Relaxed structures from a DFT study of these cases:
- a single Cu adatom on a free monolayer of MoS2, with one top S in 16 missing
- a 2-atom Cu cluster on a free monolayer of MoS2, with one top S in 16 missing
- a 3-atom Cu cluster on a free monolayer of MoS2, with one top S in 16 missing
- a 4-atom Cu cluster on a free monolayer of MoS2, with one top S in 16 missing
- a 5-atom Cu cluster on a free monolayer of MoS2, with one top S in 16 missing
- a 6-atom Cu cluster on a free monolayer of MoS2, with one top S in 16 missing

They can include metastable forms and reference structures, such as a clean host or a free molecule. Learned potentials proposed many of the starting structures, and made any amorphous part.

A clean slab (Mo16S31), relaxed in r2SCAN+rVV10 with the first atom held:
47
Lattice="12.6927 0 0 -6.3464 10.9922 0 0 0 21.7" pbc="T T F"
S 1.587 0.916 2.052
S 4.767 6.426 2.05
S 7.894 6.426 2.05
S 3.165 9.201 2.049
S 6.33 9.179 2
S 4.747 0.937 2.099
S 7.913 0.937 2.098
S 11.075 0.917 2.05
S -0.016 3.679 2.074
S 3.167 3.676 2.088
S 6.331 3.678 2.098
S 9.493 3.677 2.088
S -1.605 6.432 2.074
S 1.573 6.432 2.074
S -3.197 9.201 2.051
S -0.016 9.19 2.088
Mo -0.016 1.819 3.606
Mo 3.152 1.839 3.643
Mo 9.509 1.84 3.642
Mo -1.607 4.596 3.63
Mo 1.575 4.596 3.63
Mo 4.751 4.608 3.642
Mo 7.91 4.608 3.642
Mo -3.216 7.362 3.605
Mo -0.016 7.352 3.63
Mo 3.184 7.362 3.605
Mo 6.33 7.402 3.567
Mo -4.824 10.066 3.569
Mo -1.615 10.096 3.642
Mo 1.583 10.095 3.642
Mo 4.792 10.067 3.567
Mo 6.33 1.851 3.658
S 1.524 0.863 5.161
S 4.733 0.928 5.207
S 7.928 0.928 5.206
S 11.136 0.863 5.16
S -0.016 3.661 5.17
S 3.153 3.685 5.195
S 6.33 3.695 5.206
S 9.507 3.685 5.195
S -1.621 6.442 5.17
S 1.59 6.442 5.17
S 4.782 6.506 5.16
S 7.878 6.506 5.16
S -3.274 9.174 5.161
S -0.016 9.174 5.195
S 3.242 9.174 5.16

A slab (CuMo16S31, net moment 1 μB), relaxed in r2SCAN+rVV10 with the first atom held:
48
Lattice="12.6927 0 0 -6.3464 10.9922 0 0 0 21.7" pbc="T T F"
S 1.587 0.916 2.052
S 4.755 0.888 2.117
S 7.926 0.883 2.129
S 11.083 0.875 2.086
S -0.021 3.641 2.101
S 3.16 3.634 2.102
S 6.336 3.626 2.116
S 9.501 3.623 2.118
S -1.605 6.386 2.109
S 1.563 6.386 2.101
S 4.725 6.354 2.051
S 7.928 6.365 2.07
S -3.169 9.133 2.072
S -0.007 9.142 2.119
S 3.165 9.145 2.087
S 6.342 9.125 2.063
Mo -0.009 1.789 3.638
Mo -3.208 7.311 3.644
Mo 3.174 7.301 3.638
Mo 6.293 7.275 3.571
Mo 4.782 10.029 3.621
Mo -4.776 10.093 3.574
Mo 3.154 1.806 3.656
Mo 6.335 1.801 3.678
Mo 9.516 1.792 3.678
Mo -1.606 4.551 3.663
Mo 1.573 4.551 3.655
Mo 4.74 4.553 3.656
Mo 7.915 4.555 3.664
Mo -0.017 7.304 3.663
Mo -1.607 10.048 3.665
Mo 1.588 10.044 3.678
S 11.142 0.836 5.203
S 1.545 0.859 5.197
S 4.737 0.886 5.222
S 7.927 0.882 5.235
S -0.015 3.624 5.203
S 3.155 3.637 5.215
S 6.328 3.643 5.221
S 9.506 3.638 5.225
S -1.618 6.393 5.207
S 1.582 6.389 5.203
S 4.757 6.42 5.196
S 7.869 6.442 5.186
S -3.264 9.145 5.186
S -0.016 9.129 5.225
S 3.23 9.114 5.202
Cu 6.398 9.089 5.416

A clean slab (Mo16S31), relaxed in PBEsol with the first atom held:
47
Lattice="12.6927 0 0 -6.3464 10.9922 0 0 0 21.7" pbc="T T F"
S 1.587 0.916 2.052
S 11.07 0.917 2.049
S 4.767 6.426 2.048
S 7.889 6.426 2.048
S -3.2 9.206 2.049
S 3.163 9.206 2.048
S 6.328 9.181 2.016
S 4.744 0.938 2.093
S 7.912 0.938 2.092
S -0.018 3.68 2.07
S 3.165 3.677 2.082
S 6.328 3.681 2.092
S 9.491 3.678 2.082
S -1.608 6.434 2.069
S 1.571 6.434 2.069
S -0.019 9.192 2.082
Mo -0.018 1.82 3.594
Mo 3.15 1.843 3.631
Mo 9.506 1.843 3.629
Mo 6.328 1.852 3.642
Mo -1.61 4.597 3.616
Mo 1.573 4.597 3.617
Mo 4.747 4.609 3.629
Mo 7.909 4.609 3.629
Mo -3.22 7.364 3.593
Mo -0.018 7.354 3.616
Mo 3.183 7.364 3.592
Mo 6.328 7.394 3.564
Mo -4.818 10.073 3.567
Mo -1.615 10.096 3.63
Mo 1.579 10.096 3.629
Mo 4.781 10.073 3.565
S 1.526 0.873 5.144
S 11.129 0.873 5.143
S -0.018 3.662 5.148
S -1.624 6.443 5.148
S 1.587 6.444 5.148
S 4.775 6.5 5.142
S 7.88 6.5 5.142
S -3.267 9.175 5.143
S 3.23 9.175 5.142
S 4.733 0.931 5.185
S 7.923 0.931 5.184
S 3.15 3.688 5.174
S 6.328 3.694 5.184
S 9.506 3.687 5.173
S -0.018 9.175 5.173

A slab (CuMo16S31, net moment 1 μB), relaxed in PBEsol with the first atom held:
48
Lattice="12.6927 0 0 -6.3464 10.9922 0 0 0 21.7" pbc="T T F"
S 1.587 0.916 2.052
S 4.752 0.887 2.114
S 7.925 0.882 2.126
S 11.079 0.874 2.086
S -0.025 3.642 2.097
S 3.156 3.635 2.096
S 6.334 3.627 2.113
S 9.498 3.624 2.115
S -1.61 6.388 2.107
S 1.561 6.388 2.097
S 4.725 6.353 2.051
S 7.919 6.365 2.073
S -3.175 9.139 2.074
S -0.009 9.142 2.116
S 3.163 9.148 2.087
S 6.337 9.127 2.075
Mo -0.009 1.789 3.627
Mo 3.152 1.809 3.646
Mo 1.57 4.551 3.642
Mo 4.736 4.552 3.645
Mo -3.214 7.313 3.635
Mo 3.173 7.3 3.627
Mo 6.29 7.269 3.571
Mo 4.773 10.033 3.62
Mo -4.773 10.098 3.574
Mo 6.334 1.801 3.666
Mo 9.515 1.793 3.669
Mo -1.608 4.553 3.652
Mo 7.914 4.554 3.655
Mo -0.02 7.303 3.653
Mo -1.607 10.048 3.657
Mo 1.585 10.043 3.669
S 11.138 0.844 5.186
S 1.546 0.866 5.182
S 4.735 0.889 5.202
S 7.923 0.884 5.216
S -0.016 3.625 5.183
S 3.151 3.639 5.195
S 6.325 3.642 5.202
S 9.505 3.639 5.206
S -1.622 6.394 5.188
S 1.58 6.388 5.183
S 4.751 6.414 5.18
S 7.868 6.436 5.17
S -3.26 9.146 5.17
S -0.018 9.128 5.207
S 3.22 9.112 5.186
Cu 6.395 9.091 5.387

A clean slab (Mo16S31), relaxed in rev-vdW-DF2 with the first atom held:
47
Lattice="12.6927 0 0 -6.3464 10.9922 0 0 0 21.7" pbc="T T F"
S 1.587 0.916 2.052
S 6.33 9.178 1.999
S 4.747 0.936 2.098
S 7.913 0.936 2.098
S 11.074 0.916 2.05
S -0.016 3.679 2.074
S 3.167 3.676 2.087
S 6.33 3.678 2.098
S 9.493 3.676 2.087
S -1.605 6.431 2.074
S 1.572 6.431 2.074
S 4.767 6.425 2.05
S 7.893 6.425 2.05
S -3.197 9.201 2.051
S -0.016 9.19 2.087
S 3.164 9.201 2.05
Mo -0.016 1.819 3.616
Mo -1.608 4.595 3.641
Mo 1.575 4.595 3.641
Mo -3.217 7.361 3.616
Mo -0.016 7.351 3.641
Mo 3.184 7.361 3.616
Mo 6.33 7.4 3.579
Mo -4.823 10.066 3.58
Mo 4.791 10.067 3.579
Mo 3.151 1.84 3.654
Mo 6.33 1.85 3.668
Mo 9.509 1.84 3.653
Mo 4.749 4.608 3.653
Mo 7.911 4.608 3.653
Mo -1.614 10.094 3.653
Mo 1.582 10.094 3.653
S 1.525 0.864 5.183
S 4.734 0.928 5.228
S 7.927 0.928 5.228
S 11.135 0.864 5.183
S -0.016 3.66 5.192
S 3.153 3.684 5.217
S 6.33 3.694 5.228
S 9.507 3.684 5.217
S -1.622 6.441 5.192
S 1.59 6.441 5.192
S 4.782 6.504 5.182
S 7.878 6.504 5.183
S -3.272 9.174 5.183
S -0.016 9.173 5.217
S 3.24 9.174 5.182

A slab (CuMo16S31, net moment 1 μB), relaxed in rev-vdW-DF2 with the first atom held:
48
Lattice="12.6927 0 0 -6.3464 10.9922 0 0 0 21.7" pbc="T T F"
S 1.587 0.916 2.052
S 4.754 0.887 2.116
S 7.926 0.882 2.128
S 11.081 0.875 2.087
S -0.022 3.641 2.101
S 3.159 3.633 2.101
S 6.335 3.626 2.115
S 9.5 3.622 2.117
S -1.605 6.385 2.109
S 1.563 6.386 2.101
S 4.725 6.353 2.051
S 7.927 6.364 2.071
S -3.168 9.133 2.072
S -0.007 9.141 2.118
S 3.164 9.145 2.088
S 6.342 9.124 2.062
Mo -0.009 1.789 3.648
Mo 3.173 7.301 3.649
Mo 6.293 7.273 3.583
Mo 4.781 10.028 3.633
Mo -4.775 10.093 3.585
Mo 3.153 1.806 3.667
Mo 6.335 1.8 3.688
Mo 9.516 1.792 3.689
Mo 1.573 4.55 3.666
Mo -1.607 4.551 3.674
Mo 4.739 4.553 3.667
Mo 7.915 4.554 3.675
Mo -3.208 7.31 3.655
Mo -0.017 7.303 3.675
Mo -1.607 10.047 3.676
Mo 1.587 10.042 3.689
S 11.141 0.837 5.225
S 1.545 0.86 5.219
S 4.737 0.886 5.243
S -0.015 3.623 5.225
S 3.154 3.637 5.237
S 6.328 3.642 5.242
S 9.506 3.638 5.247
S -1.619 6.393 5.229
S 1.582 6.388 5.225
S 4.757 6.419 5.219
S 7.869 6.439 5.208
S -3.263 9.145 5.209
S -0.017 9.128 5.248
S 3.227 9.114 5.225
S 7.926 0.882 5.257
Cu 6.398 9.089 5.438

A slab (Cu2Mo16S31), relaxed in r2SCAN+rVV10 with the first atom held:
49
Lattice="12.6927 0 0 -6.3464 10.9922 0 0 0 21.7" pbc="T T F"
S 1.587 0.916 2.052
S 11.097 1.072 1.897
S 3.08 9.173 1.897
S 4.735 0.976 2.033
S 7.901 0.988 1.983
S 0.005 3.738 2.004
S 3.174 3.718 2.042
S 6.33 3.737 2.032
S 9.496 3.748 2.004
S -1.613 6.483 2.031
S 1.569 6.452 2.005
S -0.038 9.217 2.005
S 6.365 9.204 2.037
S 4.809 6.494 2.051
S 7.906 6.485 2.078
S -3.203 9.228 2.078
Mo 4.654 10.191 3.322
Mo -0.014 1.892 3.537
Mo 9.515 1.897 3.524
Mo 3.162 7.392 3.535
Mo 1.574 10.129 3.524
Mo 3.16 1.881 3.603
Mo 6.335 1.893 3.571
Mo -1.592 4.637 3.568
Mo 1.581 4.638 3.58
Mo 4.758 4.649 3.601
Mo 7.926 4.62 3.593
Mo -3.168 7.38 3.624
Mo -0.005 7.386 3.572
Mo -1.578 10.143 3.592
Mo 6.384 7.431 3.65
Mo -4.782 10.074 3.65
S 11.121 0.894 5.043
S 3.246 9.238 5.043
S 1.532 0.948 5.138
S 4.767 0.985 5.146
S 7.942 0.965 5.089
S -0.01 3.704 5.116
S 6.336 3.705 5.146
S 9.531 3.685 5.119
S -1.566 6.453 5.146
S 1.597 6.482 5.116
S 4.751 6.525 5.137
S 0.034 9.222 5.119
S 3.159 3.728 5.152
S 7.961 6.401 5.214
S -3.102 9.223 5.214
Cu 5.741 9.558 5.422
Cu 7.661 8.456 5.935

A slab (Cu2Mo16S31), relaxed in r2SCAN+rVV10 with the first atom held:
49
Lattice="12.6927 0 0 -6.3464 10.9922 0 0 0 21.7" pbc="T T F"
S 1.587 0.916 2.052
S 7.965 6.354 2.014
S -3.117 9.141 2.014
S 4.774 0.893 2.095
S 7.941 0.899 2.106
S 11.115 0.871 2.144
S 0.013 3.626 2.092
S 3.192 3.641 2.082
S 6.359 3.643 2.096
S 9.529 3.632 2.095
S -1.551 6.378 2.071
S 1.616 6.401 2.093
S 4.747 6.391 2.055
S 0.019 9.148 2.095
S 3.206 9.153 2.144
S 6.326 9.159 2.083
Mo 6.418 7.288 3.537
Mo -4.7 10.014 3.536
Mo 3.18 1.808 3.636
Mo -1.571 4.554 3.639
Mo 1.604 4.557 3.635
Mo 4.772 4.566 3.64
Mo 7.949 4.572 3.644
Mo -3.163 7.308 3.592
Mo 0.019 7.307 3.639
Mo -1.583 10.046 3.645
Mo 0.013 1.804 3.664
Mo 6.354 1.814 3.656
Mo 9.515 1.818 3.665
Mo 3.192 7.311 3.667
Mo 4.783 10.05 3.709
Mo 1.585 10.067 3.663
S 1.589 0.812 5.155
S 4.756 0.894 5.198
S 7.929 0.904 5.224
S 3.183 3.643 5.196
S 0.024 3.654 5.199
S 6.354 3.657 5.199
S 9.528 3.667 5.207
S -1.585 6.398 5.173
S 1.594 6.375 5.2
S 4.841 6.442 5.157
S 7.943 6.464 5.177
S -3.225 9.105 5.177
S -0.008 9.131 5.207
S 11.12 0.96 5.258
S 3.13 9.108 5.259
Cu 6.688 8.952 5.467
Cu 4.832 10.022 6.373

A slab (Cu2Mo16S31, net moment 2 μB), relaxed in r2SCAN+rVV10 with the first atom held:
49
Lattice="12.6927 0 0 -6.3464 10.9922 0 0 0 21.7" pbc="T T F"
S 1.587 0.916 2.052
S 4.762 0.902 2.074
S 7.943 0.902 2.075
S 11.116 0.916 2.054
S 0.006 3.656 2.091
S 3.176 3.652 2.085
S 6.352 3.656 2.086
S 9.529 3.652 2.086
S -1.593 6.406 2.111
S 1.605 6.406 2.111
S 4.759 6.394 2.114
S 7.946 6.394 2.114
S -3.149 9.129 2.084
S 0.007 9.143 2.079
S 3.163 9.13 2.086
S 6.353 9.121 2.165
Mo 0.005 1.811 3.637
Mo 3.168 1.815 3.63
Mo 6.352 1.817 3.627
Mo 9.536 1.816 3.632
Mo 4.758 4.548 3.649
Mo 7.947 4.548 3.649
Mo -4.712 10.093 3.599
Mo -1.567 10.067 3.632
Mo 1.579 10.067 3.633
Mo 4.727 10.092 3.602
Mo -1.58 4.564 3.651
Mo 1.591 4.564 3.65
Mo -3.169 7.313 3.677
Mo 0.006 7.316 3.654
Mo 3.181 7.313 3.677
Mo 6.352 7.255 3.678
S 1.575 0.884 5.189
S 4.769 0.911 5.18
S 7.935 0.911 5.18
S 11.13 0.883 5.19
S 0.006 3.641 5.198
S 3.168 3.629 5.2
S 6.352 3.624 5.192
S 9.537 3.63 5.201
S -1.571 6.392 5.213
S 1.583 6.391 5.213
S -3.116 9.178 5.248
S 0.006 9.154 5.196
S 3.128 9.178 5.249
S 4.746 6.34 5.268
S 7.959 6.342 5.267
Cu 5.203 8.571 5.671
Cu 7.499 8.576 5.669

A slab (Cu2Mo16S31), relaxed in r2SCAN+rVV10 with the first atom held:
49
Lattice="12.6927 0 0 -6.3464 10.9922 0 0 0 21.7" pbc="T T F"
S 1.587 0.916 2.052
S 11.072 0.918 2.044
S -3.205 9.196 2.05
S 3.158 9.194 2.044
S 6.328 9.163 2.004
S 4.738 0.935 2.104
S 7.901 0.937 2.094
S -0.014 3.684 2.073
S 3.174 3.68 2.125
S 6.311 3.684 2.13
S 9.486 3.677 2.083
S -1.61 6.432 2.069
S 1.572 6.43 2.079
S 4.76 6.401 2.079
S 7.892 6.421 2.054
S -0.026 9.186 2.082
Mo -0.02 1.821 3.603
Mo 9.503 1.837 3.636
Mo -1.612 4.596 3.625
Mo 1.564 4.602 3.642
Mo 7.914 4.608 3.648
Mo -3.217 7.362 3.605
Mo -0.024 7.351 3.627
Mo 3.177 7.371 3.609
Mo 6.329 7.388 3.578
Mo -4.835 10.07 3.568
Mo -1.621 10.089 3.641
Mo 1.574 10.093 3.634
Mo 4.789 10.071 3.561
Mo 3.147 1.827 3.656
Mo 6.321 1.837 3.665
Mo 4.745 4.607 3.689
S 1.506 0.853 5.168
S 4.728 0.911 5.217
S 7.929 0.916 5.203
S 11.132 0.863 5.155
S -0.033 3.659 5.171
S 3.096 3.655 5.244
S 6.382 3.658 5.25
S 9.515 3.678 5.192
S -1.625 6.44 5.169
S 1.58 6.452 5.176
S 7.885 6.501 5.165
S 4.784 6.581 5.209
S -3.28 9.173 5.16
S -0.022 9.171 5.191
S 3.231 9.191 5.157
Cu 4.738 4.691 6.437
Cu 4.849 4.956 8.647

A slab (Cu2Mo16S31, net moment 2 μB), relaxed in PBEsol with the first atom held:
49
Lattice="12.6927 0 0 -6.3464 10.9922 0 0 0 21.7" pbc="T T F"
S 1.587 0.916 2.052
S 11.115 0.919 2.049
S 4.759 0.907 2.066
S 7.942 0.907 2.065
S 0.005 3.66 2.081
S 3.171 3.658 2.073
S 6.35 3.662 2.075
S 9.529 3.659 2.072
S -1.598 6.417 2.103
S 1.607 6.417 2.103
S 4.758 6.401 2.106
S 7.943 6.401 2.106
S -3.155 9.142 2.082
S 0.004 9.15 2.069
S 3.163 9.142 2.081
S 6.35 9.124 2.168
Mo 0.005 1.817 3.621
Mo 3.168 1.825 3.615
Mo 6.351 1.823 3.608
Mo 9.533 1.825 3.614
Mo -1.581 4.571 3.631
Mo 1.59 4.571 3.631
Mo 4.752 4.551 3.63
Mo 7.949 4.551 3.629
Mo 0.004 7.325 3.637
Mo -4.714 10.097 3.597
Mo -1.566 10.073 3.619
Mo 1.574 10.073 3.618
Mo 4.72 10.099 3.595
Mo -3.174 7.325 3.664
Mo 3.183 7.325 3.664
Mo 6.351 7.252 3.668
S 1.577 0.897 5.167
S 4.769 0.92 5.155
S 7.933 0.92 5.155
S 11.124 0.898 5.166
S 0.004 3.649 5.172
S 3.164 3.637 5.176
S 6.35 3.63 5.164
S 9.537 3.637 5.175
S 4.741 6.338 5.242
S 7.96 6.337 5.242
S -1.573 6.399 5.187
S 1.582 6.399 5.187
S -3.114 9.187 5.227
S 0.004 9.159 5.175
S 3.123 9.188 5.227
Cu 5.194 8.565 5.629
Cu 7.506 8.565 5.631

A slab (Cu2Mo16S31, net moment 2 μB), relaxed in rev-vdW-DF2 with the first atom held:
49
Lattice="12.6927 0 0 -6.3464 10.9922 0 0 0 21.7" pbc="T T F"
S 1.587 0.916 2.052
S 4.759 0.917 2.063
S 7.941 0.918 2.062
S 11.113 0.918 2.051
S 0.004 3.661 2.083
S 3.175 3.665 2.078
S 6.35 3.673 2.079
S 9.525 3.666 2.077
S -1.599 6.417 2.099
S 1.606 6.417 2.099
S 4.769 6.415 2.116
S 7.931 6.415 2.117
S -3.156 9.145 2.077
S 3.163 9.145 2.076
S 0.003 9.155 2.062
S 6.35 9.13 2.169
Mo 0.004 1.817 3.641
Mo 3.167 1.827 3.635
Mo 6.35 1.831 3.628
Mo 9.533 1.828 3.634
Mo -4.715 10.096 3.616
Mo -1.566 10.08 3.629
Mo 1.573 10.08 3.629
Mo 4.721 10.098 3.615
Mo -1.582 4.574 3.651
Mo 1.589 4.574 3.651
Mo 4.755 4.561 3.654
Mo 7.944 4.561 3.654
Mo -3.172 7.329 3.679
Mo 0.004 7.328 3.65
Mo 3.18 7.329 3.679
Mo 6.35 7.281 3.71
S 1.574 0.895 5.209
S 4.769 0.924 5.192
S 7.931 0.924 5.192
S 11.125 0.895 5.207
S 3.164 3.641 5.215
S 6.35 3.637 5.208
S 9.536 3.641 5.215
S 0.003 3.65 5.211
S -1.572 6.403 5.223
S 1.579 6.404 5.223
S 0.004 9.165 5.204
S 4.737 6.353 5.287
S 7.963 6.353 5.286
S -3.101 9.185 5.259
S 3.108 9.186 5.258
Cu 5.202 8.626 5.736
Cu 7.499 8.624 5.739

A slab (Cu2Mo16S31), relaxed in PBEsol with the first atom held:
49
Lattice="12.6927 0 0 -6.3464 10.9922 0 0 0 21.7" pbc="T T F"
S 1.587 0.916 2.052
S 11.068 0.918 2.043
S -3.208 9.2 2.049
S 3.155 9.198 2.044
S 6.326 9.164 2.02
S 4.735 0.936 2.1
S 7.899 0.938 2.09
S -0.016 3.684 2.071
S 3.174 3.683 2.123
S 6.307 3.687 2.129
S 9.483 3.679 2.079
S -1.614 6.434 2.066
S 1.571 6.432 2.076
S 4.76 6.401 2.083
S 7.887 6.422 2.055
S -0.028 9.189 2.077
Mo -0.022 1.821 3.593
Mo 3.144 1.829 3.647
Mo 9.501 1.841 3.625
Mo -1.614 4.598 3.613
Mo 1.562 4.603 3.632
Mo 7.914 4.609 3.639
Mo -3.219 7.364 3.595
Mo -0.026 7.353 3.615
Mo 3.174 7.373 3.6
Mo 6.329 7.382 3.579
Mo -4.828 10.075 3.567
Mo -1.622 10.089 3.63
Mo 1.57 10.093 3.623
Mo 4.778 10.077 3.558
Mo 6.319 1.839 3.653
Mo 4.741 4.609 3.683
S 11.125 0.872 5.139
S -1.627 6.442 5.148
S -3.273 9.174 5.144
S 3.221 9.193 5.142
S 1.507 0.861 5.152
S 4.728 0.911 5.196
S 7.926 0.919 5.183
S -0.036 3.66 5.151
S 3.091 3.656 5.227
S 6.382 3.657 5.232
S 9.514 3.679 5.174
S 1.575 6.454 5.156
S 7.889 6.496 5.15
S 4.777 6.578 5.196
S -0.024 9.172 5.171
Cu 4.734 4.685 6.404
Cu 4.838 4.937 8.618

A slab (Cu2Mo16S31), relaxed in rev-vdW-DF2 with the first atom held:
49
Lattice="12.6927 0 0 -6.3464 10.9922 0 0 0 21.7" pbc="T T F"
S 1.587 0.916 2.052
S 11.071 0.917 2.044
S -3.204 9.197 2.049
S 3.157 9.194 2.044
S 6.327 9.163 2.002
S 4.737 0.934 2.102
S 7.901 0.936 2.092
S -0.014 3.683 2.073
S 3.176 3.682 2.126
S 6.308 3.685 2.131
S 9.486 3.677 2.082
S -1.61 6.431 2.068
S 1.571 6.429 2.078
S 4.76 6.398 2.082
S 7.892 6.42 2.052
S -0.026 9.186 2.08
Mo -0.02 1.82 3.614
Mo 9.504 1.838 3.646
Mo -1.612 4.596 3.636
Mo -3.217 7.361 3.614
Mo -0.024 7.351 3.637
Mo 3.175 7.37 3.62
Mo 6.331 7.389 3.589
Mo -4.834 10.068 3.579
Mo 1.573 10.092 3.644
Mo 4.787 10.071 3.573
Mo 3.146 1.826 3.666
Mo 6.321 1.837 3.674
Mo 1.563 4.601 3.653
Mo 4.744 4.608 3.708
Mo 7.915 4.607 3.658
Mo -1.621 10.088 3.651
S 1.507 0.853 5.19
S 4.729 0.91 5.237
S 7.929 0.916 5.224
S 11.13 0.864 5.178
S -0.033 3.658 5.193
S 9.515 3.677 5.215
S -1.626 6.44 5.19
S 1.578 6.452 5.197
S 7.887 6.5 5.187
S 4.784 6.584 5.23
S -3.279 9.172 5.181
S -0.022 9.171 5.213
S 3.229 9.191 5.18
S 3.091 3.651 5.265
S 6.386 3.655 5.27
Cu 4.735 4.689 6.502
Cu 4.842 4.938 8.744

A slab (Cu3Mo16S31, net moment 1 μB), relaxed in r2SCAN+rVV10 with the first atom held:
50
Lattice="12.6927 0 0 -6.3464 10.9922 0 0 0 21.7" pbc="T T F"
S 1.587 0.916 2.052
S -3.13 9.098 2.028
S 4.764 0.877 2.12
S 7.935 0.881 2.128
S 11.098 0.87 2.13
S 0.012 3.624 2.125
S 3.185 3.625 2.127
S 6.346 3.62 2.133
S 9.521 3.61 2.131
S 7.932 6.343 2.077
S -1.56 6.351 2.105
S 1.614 6.372 2.13
S 4.766 6.367 2.136
S 0.009 9.114 2.109
S 3.19 9.123 2.142
S 6.329 9.116 2.079
Mo -4.727 10.027 3.524
Mo -3.176 7.275 3.628
Mo 6.417 7.299 3.625
Mo 0.005 1.778 3.67
Mo 3.166 1.781 3.667
Mo 6.347 1.788 3.685
Mo 9.517 1.786 3.697
Mo -1.579 4.531 3.675
Mo 1.6 4.538 3.684
Mo 4.767 4.526 3.691
Mo 7.938 4.541 3.681
Mo 0.012 7.284 3.671
Mo 3.189 7.292 3.701
Mo -1.596 10.02 3.653
Mo 1.572 10.045 3.671
Mo 4.805 10.058 3.663
S 1.555 0.781 5.178
S 4.747 0.855 5.219
S 7.925 0.871 5.244
S 0.011 3.617 5.228
S 3.172 3.602 5.24
S 6.356 3.618 5.243
S 9.524 3.632 5.241
S -1.592 6.377 5.209
S 1.591 6.37 5.241
S 4.82 6.409 5.229
S 7.949 6.414 5.225
S -3.258 9.098 5.173
S -0.021 9.117 5.223
S 3.158 9.135 5.233
S 11.137 0.891 5.28
Cu 6.782 9.136 5.545
Cu 4.842 10.001 6.505
Cu 5.442 7.785 6.888

A slab (Cu3Mo16S31, net moment 1 μB), relaxed in r2SCAN+rVV10 with the first atom held:
50
Lattice="12.6927 0 0 -6.3464 10.9922 0 0 0 21.7" pbc="T T F"
S 1.587 0.916 2.052
S 4.746 0.896 2.12
S 7.916 0.896 2.12
S 11.076 0.91 2.054
S 3.164 3.644 2.114
S 6.33 3.638 2.122
S 9.497 3.644 2.112
S -0.015 3.667 2.097
S -1.605 6.403 2.109
S 1.574 6.403 2.112
S 4.744 6.381 2.11
S 7.914 6.383 2.108
S -3.184 9.142 2.078
S -0.015 9.148 2.116
S 3.155 9.143 2.082
S 6.332 9.122 2.061
Mo -0.015 1.805 3.623
Mo 6.327 7.317 3.623
Mo -4.814 10.096 3.578
Mo 4.788 10.089 3.584
Mo 3.146 1.808 3.665
Mo 6.331 1.809 3.68
Mo 9.517 1.806 3.663
Mo -1.606 4.566 3.661
Mo 1.575 4.566 3.662
Mo 4.747 4.551 3.678
Mo 7.914 4.55 3.674
Mo -3.199 7.32 3.66
Mo -0.016 7.314 3.668
Mo 3.168 7.321 3.663
Mo -1.613 10.058 3.666
Mo 1.583 10.057 3.668
S 1.514 0.853 5.201
S 4.732 0.89 5.226
S 7.931 0.891 5.226
S 11.147 0.854 5.2
S -0.017 3.634 5.199
S 3.145 3.635 5.226
S 6.331 3.638 5.236
S 9.516 3.636 5.223
S -1.607 6.403 5.216
S 1.573 6.403 5.217
S 4.733 6.407 5.234
S 7.927 6.405 5.228
S -0.017 9.144 5.224
S -3.274 9.162 5.18
S 3.241 9.162 5.184
Cu 6.339 9.58 5.616
Cu 6.333 7.389 6.452
Cu 6.339 9.155 7.903

A slab (Cu3Mo16S31, net moment 1 μB), relaxed in r2SCAN+rVV10 with the first atom held:
50
Lattice="12.6927 0 0 -6.3464 10.9922 0 0 0 21.7" pbc="T T F"
S 1.587 0.916 2.052
S 11.085 0.813 2.142
S 4.763 0.861 2.133
S -0.015 3.607 2.131
S 3.18 3.613 2.139
S -1.593 6.341 2.129
S 1.585 6.352 2.14
S 7.885 6.356 2.139
S -3.125 9.074 2.051
S 0.012 9.104 2.139
S 6.334 9.093 2.101
S 7.929 0.852 2.157
S 6.338 3.605 2.157
S 9.499 3.594 2.153
S 4.768 6.35 2.155
S 3.181 9.114 2.159
Mo -4.72 10.043 3.515
Mo -0.011 1.754 3.665
Mo 3.16 1.771 3.675
Mo 6.338 1.769 3.706
Mo 9.514 1.757 3.709
Mo -1.598 4.516 3.692
Mo 1.579 4.514 3.692
Mo 4.753 4.513 3.713
Mo 7.915 4.525 3.708
Mo -3.195 7.27 3.662
Mo -0.009 7.266 3.691
Mo 3.168 7.265 3.7
Mo 6.303 7.32 3.694
Mo -1.596 10.008 3.672
Mo 1.579 10.018 3.712
Mo 4.794 9.957 3.702
S 1.538 0.78 5.197
S 4.736 0.844 5.238
S 11.135 0.805 5.239
S -0.012 3.583 5.235
S 1.571 6.345 5.249
S -1.613 6.357 5.234
S 7.897 6.408 5.234
S -3.262 9.1 5.192
S -0.029 9.095 5.248
S 7.922 0.857 5.268
S 3.152 3.584 5.251
S 6.341 3.598 5.267
S 9.515 3.606 5.259
S 4.747 6.365 5.287
S 3.178 9.085 5.284
Cu 6.986 9.464 5.752
Cu 5.051 8.358 6.293
Cu 6.408 9.137 7.974

A slab (Cu3Mo16S31, net moment 1 μB), relaxed in r2SCAN+rVV10 with the first atom held:
50
Lattice="12.6927 0 0 -6.3464 10.9922 0 0 0 21.7" pbc="T T F"
S 1.587 0.916 2.052
S 4.708 6.364 1.978
S 7.956 6.372 1.99
S -3.192 9.173 2.045
S 6.343 9.15 2.014
S 4.752 0.908 2.075
S 7.929 0.903 2.083
S 11.09 0.883 2.076
S 3.159 3.643 2.056
S 6.338 3.642 2.06
S 9.509 3.638 2.066
S -0.015 3.653 2.058
S -1.592 6.405 2.055
S 1.563 6.405 2.052
S -0.006 9.164 2.076
S 3.187 9.179 2.058
Mo 6.313 7.274 3.466
Mo -0.006 1.821 3.611
Mo 3.167 1.829 3.627
Mo 6.338 1.821 3.63
Mo 9.508 1.819 3.637
Mo -1.599 4.573 3.615
Mo 1.576 4.571 3.611
Mo 4.743 4.574 3.599
Mo 7.922 4.577 3.604
Mo -3.199 7.328 3.586
Mo -0.012 7.323 3.618
Mo 3.175 7.324 3.584
Mo 4.812 10.031 3.614
Mo -4.812 10.086 3.577
Mo -1.607 10.072 3.625
Mo 1.592 10.068 3.635
S 4.782 6.46 5.125
S 7.868 6.474 5.116
S -3.259 9.153 5.146
S 1.558 0.893 5.187
S 4.75 0.907 5.184
S 7.922 0.906 5.192
S 11.125 0.875 5.186
S -0.012 3.658 5.168
S 3.167 3.673 5.171
S 6.332 3.672 5.164
S 9.503 3.673 5.175
S -1.618 6.416 5.158
S 1.59 6.412 5.156
S -0.014 9.148 5.181
S 3.228 9.13 5.165
Cu 6.35 8.766 5.523
Cu 6.352 10.88 6.486
Cu 6.318 9.04 7.837
